Relaxed point defects in TiAs (P63/mmc)

Each is one defect in a periodic cell, named by the atoms that it adds and removes. Nearby atoms may have rearranged, and its site needn't be the most stable one. Unless it was free, the lattice is the bulk crystal's, which may come from another functional.

One interstitial Si atom (As36SiTi36), relaxed in r2SCAN with the lattice free:
73
Lattice="5.4846 9.4995 0 5.4846 -9.4995 0 0 0 -12.0497" pbc="T T T"
As 5.498 3.172 -12.04
Ti 5.498 -5.211 -10.694
Ti 3.722 -2.136 -10.694
Ti 7.273 -2.136 -10.694
Ti 1.806 1.041 -10.65
Ti 9.189 1.041 -10.65
Ti 5.498 7.435 -10.65
Ti 5.498 1.061 -10.639
Ti 3.669 4.228 -10.639
Ti 7.326 4.228 -10.639
As 5.498 -7.147 -9.042
As 3.678 -4.211 -9.042
As 7.317 -4.211 -9.042
As 2.045 -1.168 -9.042
As 8.95 -1.168 -9.042
As 5.498 -1.06 -9.042
Si 0.013 0.005 -9.042
As 3.653 2.107 -9.042
As 7.342 2.107 -9.042
As 5.498 5.302 -9.042
Ti 5.498 -5.211 -7.389
Ti 3.722 -2.136 -7.389
Ti 7.273 -2.136 -7.389
Ti 1.806 1.041 -7.433
Ti 9.189 1.041 -7.433
Ti 5.498 1.061 -7.444
Ti 3.669 4.228 -7.444
Ti 7.326 4.228 -7.444
Ti 5.498 7.435 -7.433
As 3.665 -6.324 -6.026
As 1.842 -3.167 -6.026
As 3.675 0.008 -6.026
As 7.32 0.008 -6.026
As 1.846 3.176 -6.026
As 5.498 3.172 -6.043
As 3.669 6.333 -6.026
As 5.498 -3.161 -5.948
As 0.013 0.005 -5.896
Ti 5.498 -7.349 -4.601
Ti 3.651 -4.227 -4.604
Ti 7.345 -4.227 -4.604
Ti 1.871 -1.067 -4.601
Ti 9.125 -1.067 -4.601
Ti 5.498 -1.028 -4.604
Ti 3.674 2.119 -4.617
Ti 7.321 2.119 -4.617
Ti 5.498 5.278 -4.617
As 5.498 -5.262 -3.017
As 3.678 -2.11 -3.017
As 7.318 -2.11 -3.017
As 1.858 1.07 -3.017
As 5.498 1.081 -3.017
As 9.138 1.07 -3.017
As 3.687 4.217 -3.017
As 7.308 4.217 -3.017
As 5.498 7.375 -3.017
Ti 5.498 -7.349 -1.432
Ti 3.651 -4.227 -1.429
Ti 7.345 -4.227 -1.429
Ti 1.871 -1.067 -1.432
Ti 9.125 -1.067 -1.432
Ti 5.498 -1.028 -1.429
Ti 3.674 2.119 -1.417
Ti 7.321 2.119 -1.417
Ti 5.498 5.278 -1.417
As 5.498 -3.161 -0.085
As 0.013 0.005 -0.138
As 3.665 -6.324 -0.007
As 1.842 -3.167 -0.007
As 3.675 0.008 -0.007
As 7.32 0.008 -0.007
As 1.846 3.176 -0.007
As 3.669 6.333 -0.007
